Relaxed structures from a DFT study of these cases:
- Sn on Ga's site with added F near the interface of amorphous SiO2 on amorphous InGaZnO4 (model 2)
- Sn on Ga's site near the interface of amorphous SiO2 on amorphous InGaZnO4 (model 2)

They can include metastable forms and reference structures, such as a clean host or a free molecule. Learned potentials proposed many of the starting structures, and made any amorphous part.

A periodic cell (FGa19In20O150Si35SnZn20), relaxed in r2SCAN:
246
Lattice="11 0 0 0 11 0 0 0 26.7144" pbc="T T T"
O 6.981 1.429 0.145
In 8.405 5.78 0.121
In 10.977 8.994 0.068
Zn 9.019 1.109 0.229
O 3.501 9.018 0.151
O 7.236 3.934 0.549
Zn 10.705 3.475 0.596
O 6.704 6.9 0.762
O 6.779 9.471 0.919
Zn 5.897 0.175 1.019
O 9.728 10.495 0.999
Ga 2.533 10.484 1.103
Zn 2.651 7.523 1.245
O 9.701 7.747 1.278
Zn 2.335 2.512 1.688
O 3.949 6.203 1.701
O 4.218 0.007 1.803
O 9.531 2.36 1.784
O 1.42 9.141 1.812
O 1.01 4.037 1.979
O 9.075 5.277 2.107
O 1.614 0.812 2.153
In 8.46 9.165 2.278
Zn 10.557 0.671 2.441
Zn 10.689 6.527 2.37
In 7.873 3.376 2.583
In 5.707 6.613 2.609
O 3.522 3.278 2.921
O 1.476 6.798 2.945
In 2.828 5.196 3.189
O 6.59 1.913 3.344
O 7.448 7.572 3.491
Ga 4.549 10.2 3.465
O 6.729 5.009 3.646
Ga 1.623 8.554 3.638
O 8.937 10.737 3.551
In 0.038 3.567 3.743
O 3.518 8.697 3.704
Ga 8.475 5.911 3.848
O 6.349 10.099 3.759
Zn 4.795 2.338 3.976
O 0.156 1.603 4.24
Zn 1.919 0.799 4.261
Ga 7.347 0.574 4.422
O 9.132 3.995 4.379
O 4.419 6.21 4.449
O 10.045 6.695 4.416
O 3.856 0.569 4.498
O 0.916 9.979 4.621
O 1.511 4.602 5.03
Zn 10.108 0.061 5.14
Zn 6.831 8.579 5.156
Ga 5.725 5.084 5.355
O 4.52 3.613 5.523
Ga 3.692 7.639 5.489
O 8.618 1.242 5.641
O 1.773 7.748 5.562
O 4.989 8.928 5.974
Ga 2.735 3.576 6.082
In 0.222 6.314 6.112
O 8.254 9.444 6.143
O 6.182 0.837 6.2
O 6.597 6.619 6.242
O 2.357 1.755 6.276
O 7.095 4.135 6.341
In 9.047 3.139 6.376
Ga 1.075 9.454 6.468
In 4.317 10.997 6.519
O 10.986 10.943 6.938
O 9.593 5.214 7.061
O 3.891 6.641 7.12
Zn 6.187 2.562 7.151
Zn 7.867 0.263 7.296
O 2.667 9.906 7.289
Ga 0.913 1.434 7.435
Ga 7.758 5.631 7.361
O 10.849 8.303 7.443
O 10.818 2.898 7.468
Zn 5.504 7.704 7.598
Ga 9.008 8.691 7.6
O 2.464 4.076 7.83
O 7.983 2.153 8.102
O 1.009 6.172 8.245
O 5.079 3.491 8.352
Ga 2.852 5.846 8.364
O 8.236 7.194 8.385
O 4.403 0.742 8.61
Zn 0.095 4.449 8.589
Zn 3.347 2.521 8.753
O 8.398 10.002 8.796
O 5.492 9.109 8.896
O 1.666 1.473 9.136
O 7.488 4.748 9.165
Ga 0.673 7.878 9.245
In 3.518 9.768 9.192
F 5.722 6.542 9.337
O 2.612 7.84 9.625
Ga 8.512 2.874 9.715
Sn 5.531 4.585 9.89
Ga 8.817 6.121 9.876
O 0.565 9.671 9.986
Zn 9.844 10.609 9.955
O 3.603 5.444 10.061
O 9.831 1.574 10.218
O 9.7 4.412 10.176
O 10.336 7.196 10.289
In 6.994 8.913 10.303
Ga 0.587 2.054 10.497
In 5.134 1.154 10.576
O 4.12 2.956 10.702
O 1.14 3.807 10.855
O 7.22 2.275 10.998
O 3.533 10.69 11.106
Ga 3.566 7.137 11.196
O 7.883 7.105 11.174
O 6.158 10.576 11.428
Ga 2.859 4.108 11.512
O 8.771 9.775 11.492
O 5.836 4.822 11.843
O 5.237 7.877 11.827
In 1.555 10.176 11.753
Zn 10.704 4.734 11.928
O 0.878 1.14 12.057
In 7.786 0.528 12.284
In 9.662 8.003 12.26
O 2.877 5.826 12.4
O 2.678 8.39 12.352
Zn 6.886 3.417 12.703
In 6.688 6.482 12.8
In 4.398 9.653 12.834
O 10.769 6.359 12.888
O 2.787 3.404 13.258
Zn 1.44 7.118 13.289
O 0.294 9.136 13.328
O 6.198 1.797 13.426
O 8.097 4.758 13.488
O 10.408 3.527 13.602
O 9.006 0.805 13.826
In 1.079 2.184 13.796
O 8.156 7.641 13.836
O 2.414 10.622 13.809
In 3.456 5.078 14.288
O 5.529 10.475 14.301
O 5.29 6.255 14.438
Si 9.211 4.149 14.542
Si 1.136 9.938 14.504
Si 5.625 1.016 14.746
O 0.172 0.141 15.034
Si 9.531 0.063 15.128
O 2.174 6.522 15.148
O 4.185 1.623 15.209
O 8.953 9.577 15.313
O 8.322 3.089 15.399
Si 8.175 8.179 15.364
O 1.699 2.66 15.637
O 4.036 8.272 15.625
O 9.851 5.084 15.728
Si 5.311 7.276 15.73
O 6.615 8.186 15.827
O 1.467 8.97 15.75
O 6.607 1.235 16.032
Si 3.193 2.482 16.122
Si 2.533 7.81 16.081
O 3.921 4.04 16.178
O 9.186 0.853 16.486
Si 7.997 1.935 16.476
O 8.911 7.317 16.5
O 5.107 6.283 16.996
Si 9.409 5.896 17.063
Si 4.665 4.805 17.459
O 3.126 1.959 17.631
O 2.563 7.576 17.664
O 5.922 3.947 17.905
O 8.23 5.148 17.888
O 7.997 2.506 17.987
O 10.571 6.194 18.152
O 0.735 0.795 18.404
Si 7.42 3.905 18.524
O 3.62 4.87 18.662
Si 2.004 1.786 18.774
Si 2.578 7.942 19.238
O 1.388 3.2 19.251
O 9.876 9.776 19.258
O 2.996 9.474 19.51
Si 10.846 0.067 19.565
Si 10.853 6.558 19.715
O 1.125 7.546 19.802
O 2.895 1.107 19.947
O 7.401 3.929 20.136
O 3.641 7.055 20.054
Si 3.783 5.46 20.172
O 9.898 1.142 20.345
O 9.676 7.428 20.433
O 0.114 5.153 20.501
Si 2.557 10.647 20.547
Si 9.284 8.993 20.601
O 0.958 10.555 20.643
Si 1.244 3.993 20.658
O 5.243 5.223 20.743
O 2.638 4.737 21.042
O 7.69 9.052 20.957
Si 6.494 4.449 21.381
Si 9.374 0.593 21.789
O 0.967 2.859 21.778
O 9.813 9.984 21.831
O 7.752 0.537 21.89
O 3.19 10.557 22
O 5.888 3.218 22.236
Si 7.227 10.009 22.217
O 7.307 5.476 22.292
O 5.634 9.866 22.309
O 10.019 1.518 22.94
Si 4.406 10.612 23.038
Si 0.448 2.255 23.178
O 4.92 1.087 23.434
O 9.599 4.978 23.411
O 8.798 7.4 23.378
Si 8.245 5.877 23.546
Si 5.333 2.627 23.618
O 7.831 9.732 23.705
O 1.37 1.199 24.014
O 3.968 3.357 24.17
O 0.462 3.469 24.228
O 0.924 5.994 24.282
Si 8.853 8.666 24.39
O 3.88 9.895 24.376
Si 10.761 4.881 24.504
O 6.485 2.843 24.751
O 3.2 7.333 24.8
O 10.295 9.163 24.843
O 7.555 5.64 24.957
Si 2.045 6.355 25.392
Si 3.985 8.639 25.378
O 5.566 8.3 25.464
Si 1.202 1.238 25.643
Si 3.465 3.505 25.701
O 8.14 8.196 25.798
O 2.751 4.939 25.902
O 10.222 4.889 26.053
O 10.78 1.796 26.185
O 2.38 2.34 26.229
O 1.535 10.784 26.255
Si 6.374 2.897 26.373
O 1.292 7.122 26.6
Si 6.721 8.242 26.561
O 4.762 3.155 26.655

A periodic cell (FGa19In20O150Si35SnZn20), relaxed in HSE06:
246
Lattice="11 0 0 0 11 0 0 0 26.7144" pbc="T T T"
O 6.929 1.369 0.11
In 8.336 5.658 0.059
O 3.521 9.024 0.117
In 10.98 9.002 0.06
Zn 8.985 1.097 0.174
O 7.209 3.865 0.534
Zn 10.673 3.461 0.606
O 6.723 6.848 0.726
Zn 5.862 0.072 0.946
O 6.8 9.411 0.902
O 9.726 10.512 0.965
Ga 2.534 10.497 1.066
Zn 2.669 7.538 1.224
O 9.776 7.811 1.331
O 9.464 2.337 1.722
Zn 2.3 2.586 1.688
O 3.991 6.256 1.732
O 1.44 9.16 1.786
O 4.205 10.994 1.79
O 0.936 4.058 2.003
O 1.601 0.849 2.08
O 9.043 5.289 2.057
Zn 10.725 6.463 2.289
In 8.505 9.196 2.253
Zn 10.522 0.729 2.402
In 7.9 3.389 2.596
In 5.758 6.649 2.593
O 3.477 3.338 2.946
O 1.501 6.802 2.905
In 2.893 5.274 3.243
O 6.588 1.988 3.379
O 7.483 7.617 3.436
Ga 4.538 10.245 3.475
O 8.921 10.776 3.533
O 6.762 5.048 3.629
Ga 1.57 8.561 3.611
O 3.467 8.772 3.731
O 6.336 10.152 3.733
In 0.12 3.634 3.847
Ga 8.497 5.955 3.809
Zn 4.784 2.402 3.974
Zn 1.902 0.741 4.101
O 0.211 1.651 4.223
Ga 7.33 0.62 4.414
O 9.169 4.006 4.361
O 10.089 6.642 4.394
O 3.808 0.625 4.475
O 4.443 6.288 4.46
O 0.868 10.009 4.574
Zn 10.116 0.137 5.109
O 1.591 4.639 5.085
Zn 6.859 8.634 5.118
Ga 5.777 5.153 5.319
Ga 3.653 7.768 5.448
O 4.592 3.678 5.538
O 1.686 7.796 5.496
O 8.615 1.296 5.616
O 5.01 9.018 5.947
In 0.204 6.358 6.134
O 6.708 6.693 6.088
O 6.168 0.854 6.186
Ga 2.825 3.658 6.157
O 8.254 9.47 6.182
In 9.067 3.19 6.37
O 7.095 4.163 6.373
Ga 1.04 9.479 6.441
In 4.252 0.062 6.497
O 2.532 1.839 6.489
O 0.015 0.009 6.901
Zn 6.245 2.575 7.112
O 9.531 5.264 7.106
O 3.746 6.908 7.085
O 2.642 9.867 7.248
Zn 7.907 0.292 7.269
O 10.957 3.026 7.288
Ga 0.938 1.486 7.427
Ga 7.661 5.659 7.399
Zn 5.516 7.694 7.471
O 10.802 8.327 7.461
Ga 8.947 8.673 7.644
O 2.86 4.195 7.904
O 8.121 2.187 8.085
F 5.677 5.633 8.159
O 1.013 6.139 8.193
Ga 2.901 6.015 8.399
O 8.132 7.184 8.443
Zn 10.966 4.513 8.542
O 4.361 0.515 8.583
Zn 3.318 2.461 8.743
O 5.393 2.859 8.786
O 8.349 9.999 8.828
O 5.417 8.688 9.077
O 1.618 1.548 9.153
Ga 0.621 7.888 9.244
In 3.535 9.634 9.15
O 7.512 4.694 9.374
O 2.513 7.786 9.625
Ga 8.514 2.878 9.758
Sn 5.528 4.482 9.908
Ga 8.797 6.093 9.922
O 3.92 5.699 9.982
O 0.494 9.661 10.031
Zn 9.79 10.623 10.012
O 9.851 1.583 10.228
O 9.772 4.407 10.171
O 10.285 7.202 10.271
In 5.215 1.23 10.37
In 7.004 8.919 10.352
Ga 0.585 2.057 10.566
O 4.043 2.988 10.772
O 1.158 3.77 11.014
O 3.514 10.631 11.041
O 7.271 2.239 11.063
Ga 3.638 7.113 11.239
O 7.864 7.085 11.208
O 6.118 10.636 11.333
O 8.707 9.757 11.541
Ga 2.838 3.973 11.718
In 1.573 10.164 11.73
O 5.865 4.81 11.854
O 5.28 7.881 11.905
Zn 10.704 4.713 11.976
O 0.903 1.125 12.111
In 9.65 7.997 12.272
O 2.701 8.344 12.331
In 7.685 0.496 12.363
O 2.946 5.742 12.386
Zn 6.898 3.409 12.723
In 6.694 6.461 12.84
In 4.399 9.694 12.763
O 10.78 6.369 12.865
Zn 1.453 7.112 13.268
O 0.318 9.105 13.311
O 6.218 1.812 13.499
O 2.768 3.383 13.461
O 8.1 4.73 13.557
O 10.396 3.487 13.65
O 2.436 10.572 13.789
O 8.961 0.707 13.864
In 1.038 2.14 13.879
O 8.167 7.614 13.867
O 5.556 10.47 14.235
In 3.48 5.105 14.345
O 5.3 6.25 14.476
Si 1.152 9.91 14.482
Si 9.204 4.1 14.595
Si 5.638 0.983 14.776
O 0.175 0.107 15.004
O 2.188 6.542 15.134
Si 9.537 10.997 15.154
O 4.205 1.568 15.269
O 8.332 3.03 15.447
Si 8.188 8.129 15.4
O 9.013 9.499 15.377
O 1.685 2.514 15.729
O 4.054 8.263 15.682
O 1.481 8.97 15.748
O 9.87 5.024 15.771
Si 5.324 7.266 15.771
O 6.629 8.172 15.86
O 6.63 1.142 16.06
Si 2.541 7.814 16.091
Si 3.201 2.434 16.158
O 3.904 4.011 16.199
O 9.21 0.794 16.51
Si 8.008 1.86 16.505
O 8.883 7.235 16.53
O 5.113 6.248 17.014
Si 9.419 5.837 17.098
Si 4.675 4.767 17.469
O 3.182 1.956 17.685
O 2.536 7.549 17.665
O 5.941 3.908 17.878
O 8.267 5.066 17.93
O 7.986 2.427 18.015
O 10.582 6.172 18.17
O 0.77 0.788 18.419
Si 7.421 3.836 18.531
O 3.65 4.841 18.683
Si 2.036 1.776 18.799
Si 2.579 7.926 19.233
O 9.896 9.772 19.247
O 1.416 3.19 19.27
O 2.997 9.459 19.487
Si 10.869 0.055 19.564
Si 10.866 6.546 19.727
O 1.139 7.527 19.815
O 2.908 1.085 19.979
O 3.653 7.048 20.04
O 7.371 3.866 20.136
Si 3.797 5.458 20.18
O 9.92 1.131 20.336
O 9.693 7.427 20.429
O 0.127 5.144 20.51
Si 2.566 10.616 20.543
Si 9.301 8.991 20.585
O 0.969 10.529 20.642
Si 1.262 3.992 20.666
O 5.253 5.234 20.758
O 7.71 9.051 20.934
O 2.649 4.746 21.05
Si 6.494 4.435 21.374
Si 9.391 0.586 21.776
O 0.982 2.865 21.785
O 9.822 9.979 21.817
O 7.773 0.528 21.88
O 3.203 10.484 21.989
O 5.881 3.225 22.243
O 7.346 5.464 22.24
Si 7.255 9.999 22.2
O 5.665 9.862 22.288
O 10.028 1.515 22.924
Si 4.426 10.589 23.01
Si 0.45 2.256 23.172
O 4.9 1.079 23.384
O 9.609 4.972 23.402
O 8.811 7.385 23.358
Si 8.254 5.866 23.507
Si 5.314 2.611 23.603
O 7.853 9.712 23.688
O 1.37 1.204 24.006
O 3.952 3.337 24.157
O 0.455 3.463 24.226
O 0.927 5.981 24.282
Si 8.87 8.643 24.373
O 3.933 9.881 24.36
Si 10.762 4.875 24.5
O 6.456 2.804 24.744
O 3.207 7.332 24.772
O 10.305 9.14 24.838
O 7.529 5.615 24.895
Si 2.057 6.356 25.375
Si 4.007 8.623 25.355
O 5.58 8.259 25.456
Si 1.194 1.25 25.631
Si 3.454 3.501 25.683
O 8.162 8.157 25.775
O 2.776 4.949 25.885
O 10.203 4.88 26.04
O 10.77 1.795 26.167
O 2.353 2.364 26.22
O 1.542 10.795 26.226
Si 6.337 2.839 26.362
Si 6.748 8.193 26.536
O 4.736 3.13 26.642
O 1.315 7.122 26.582

A periodic cell (FGa19In20O150Si35SnZn20), relaxed in HSE06:
246
Lattice="11 0 0 0 11 0 0 0 26.7144" pbc="T T T"
O 6.948 1.383 0.118
In 8.35 5.679 0.076
O 3.518 9.035 0.124
In 10.986 9.006 0.078
Zn 9.01 1.103 0.2
O 7.219 3.876 0.541
Zn 10.693 3.474 0.6
O 6.722 6.857 0.75
Zn 5.876 0.089 0.949
O 6.806 9.42 0.921
O 9.739 10.513 0.989
Ga 2.54 10.504 1.098
Zn 2.677 7.544 1.231
O 9.758 7.81 1.334
O 9.494 2.352 1.742
Zn 2.325 2.551 1.696
O 3.98 6.239 1.726
O 1.454 9.154 1.806
O 4.228 10.989 1.803
O 0.977 4.047 1.991
O 1.634 0.835 2.146
O 9.055 5.288 2.066
Zn 10.716 6.515 2.345
In 8.494 9.183 2.28
Zn 10.559 0.708 2.42
In 7.89 3.376 2.592
In 5.742 6.622 2.611
O 3.504 3.316 2.941
O 1.503 6.811 2.941
In 2.866 5.24 3.21
O 6.603 1.956 3.386
O 7.462 7.587 3.484
Ga 4.554 10.221 3.478
O 8.934 10.751 3.547
O 6.751 5.029 3.649
Ga 1.642 8.567 3.633
O 3.526 8.723 3.731
In 0.081 3.596 3.787
Ga 8.494 5.924 3.814
O 6.349 10.121 3.775
Zn 4.793 2.366 3.984
O 0.161 1.623 4.212
Zn 1.923 0.805 4.26
Ga 7.353 0.591 4.421
O 9.155 3.996 4.354
O 10.07 6.666 4.396
O 3.866 0.585 4.513
O 4.441 6.237 4.457
O 0.927 9.986 4.617
O 1.532 4.632 5.038
Zn 10.119 0.086 5.13
Zn 6.845 8.6 5.156
Ga 5.748 5.105 5.355
O 4.535 3.651 5.526
Ga 3.7 7.66 5.499
O 8.62 1.254 5.641
O 1.775 7.765 5.562
O 5.002 8.94 5.986
Ga 2.756 3.605 6.088
In 0.231 6.346 6.105
O 6.187 0.847 6.225
O 8.267 9.449 6.154
O 2.356 1.795 6.263
O 7.113 4.146 6.343
O 6.602 6.62 6.256
In 9.045 3.152 6.357
Ga 1.091 9.478 6.467
In 4.337 10.997 6.528
O 0.014 10.972 6.92
O 9.6 5.238 7.039
O 3.876 6.676 7.132
Zn 6.215 2.577 7.167
Zn 7.88 0.274 7.297
O 2.685 9.916 7.292
Ga 0.918 1.473 7.422
O 10.825 2.934 7.416
Ga 7.768 5.639 7.367
O 10.862 8.332 7.45
Zn 5.505 7.712 7.604
Ga 9.018 8.702 7.61
O 2.505 4.103 7.83
O 8.014 2.174 8.105
O 1.004 6.186 8.238
O 5.109 3.458 8.402
Ga 2.846 5.869 8.376
O 8.249 7.201 8.381
Zn 0.031 4.489 8.546
O 4.394 0.734 8.623
Zn 3.349 2.537 8.764
O 8.407 10.008 8.803
O 5.494 9.106 8.92
O 1.656 1.518 9.125
O 7.485 4.77 9.169
In 3.527 9.761 9.194
F 5.718 6.541 9.33
Ga 0.665 7.892 9.253
O 2.603 7.845 9.633
Ga 8.523 2.874 9.729
Sn 5.532 4.604 9.895
Ga 8.803 6.141 9.884
O 0.56 9.678 10.011
Zn 9.842 10.623 9.977
O 3.61 5.454 10.068
O 9.854 1.59 10.213
O 9.698 4.43 10.165
O 10.32 7.219 10.287
In 7.003 8.947 10.305
Ga 0.601 2.066 10.51
In 5.114 1.158 10.573
O 4.12 2.96 10.73
O 1.143 3.802 10.912
O 7.243 2.269 11.014
O 3.526 10.678 11.103
Ga 3.557 7.14 11.207
O 7.868 7.131 11.176
O 6.147 10.595 11.417
Ga 2.864 4.111 11.537
O 8.751 9.785 11.502
O 5.862 4.833 11.833
O 5.22 7.877 11.848
In 1.554 10.18 11.765
Zn 10.695 4.738 11.936
O 0.895 1.147 12.068
In 7.755 0.526 12.307
In 9.648 8.014 12.262
O 2.886 5.829 12.411
O 2.667 8.393 12.353
Zn 6.886 3.419 12.706
In 6.675 6.497 12.798
In 4.382 9.648 12.827
O 10.758 6.379 12.869
O 2.793 3.426 13.289
Zn 1.428 7.123 13.296
O 0.289 9.135 13.328
O 6.197 1.798 13.437
O 8.09 4.742 13.522
O 10.401 3.518 13.609
In 1.088 2.209 13.792
O 8.142 7.638 13.837
O 2.402 10.613 13.81
O 8.969 0.746 13.852
In 3.457 5.094 14.303
O 5.505 10.479 14.281
O 5.289 6.254 14.444
Si 1.126 9.934 14.505
Si 9.207 4.125 14.558
Si 5.617 1.01 14.745
O 0.157 0.123 15.043
Si 9.523 0.024 15.147
O 2.175 6.528 15.146
O 4.188 1.627 15.214
O 8.975 9.529 15.343
O 8.34 3.053 15.416
Si 8.169 8.151 15.372
O 1.697 2.627 15.641
O 4.038 8.265 15.634
O 9.86 5.051 15.742
Si 5.31 7.27 15.738
O 1.471 8.967 15.747
O 6.611 8.181 15.832
O 6.601 1.21 16.029
Si 3.191 2.476 16.125
Si 2.535 7.811 16.081
O 3.905 4.04 16.185
O 9.168 0.808 16.504
Si 7.991 1.899 16.481
O 8.88 7.264 16.499
O 5.105 6.272 16.995
Si 9.411 5.863 17.071
Si 4.667 4.796 17.457
O 3.134 1.955 17.634
O 2.56 7.564 17.658
O 5.931 3.939 17.877
O 8.255 5.101 17.906
O 7.976 2.466 17.991
O 10.571 6.191 18.15
O 0.75 0.793 18.41
Si 7.416 3.871 18.518
O 3.643 4.861 18.674
Si 2.02 1.778 18.779
Si 2.584 7.933 19.229
O 1.411 3.191 19.261
O 9.894 9.775 19.254
O 3.001 9.465 19.489
Si 10.863 0.061 19.566
Si 10.863 6.553 19.709
O 1.137 7.532 19.795
O 2.913 1.091 19.944
O 3.65 7.054 20.046
O 7.376 3.897 20.126
Si 3.793 5.463 20.177
O 9.915 1.134 20.342
O 9.696 7.43 20.427
O 0.125 5.147 20.489
Si 2.572 10.63 20.533
Si 9.304 8.992 20.592
O 0.975 10.546 20.638
Si 1.256 3.995 20.657
O 5.247 5.234 20.76
O 7.714 9.05 20.948
O 2.644 4.746 21.042
Si 6.496 4.444 21.373
Si 9.394 0.587 21.784
O 0.978 2.87 21.781
O 9.83 9.98 21.822
O 7.777 0.528 21.893
O 3.213 10.517 21.98
O 5.892 3.224 22.239
Si 7.258 9.999 22.213
O 7.34 5.469 22.253
O 5.667 9.863 22.297
O 10.036 1.516 22.93
Si 4.429 10.598 23.013
Si 0.456 2.261 23.175
O 4.912 1.084 23.394
O 9.611 4.976 23.404
O 8.812 7.387 23.372
Si 8.255 5.867 23.519
Si 5.327 2.617 23.604
O 7.856 9.713 23.7
O 1.377 1.21 24.012
O 3.966 3.346 24.158
O 0.463 3.471 24.225
O 0.93 5.99 24.287
Si 8.87 8.643 24.39
O 3.926 9.883 24.356
Si 10.766 4.882 24.501
O 6.471 2.811 24.744
O 3.212 7.337 24.782
O 7.537 5.614 24.91
O 10.304 9.141 24.858
Si 2.06 6.362 25.382
Si 4.006 8.633 25.363
O 5.58 8.275 25.474
Si 1.206 1.255 25.638
Si 3.465 3.507 25.685
O 8.158 8.156 25.79
O 2.779 4.952 25.885
O 10.209 4.888 26.041
O 10.783 1.804 26.172
O 2.37 2.364 26.222
O 1.548 10.807 26.252
Si 6.352 2.85 26.363
O 4.75 3.139 26.642
O 1.319 7.127 26.592
Si 6.746 8.199 26.556
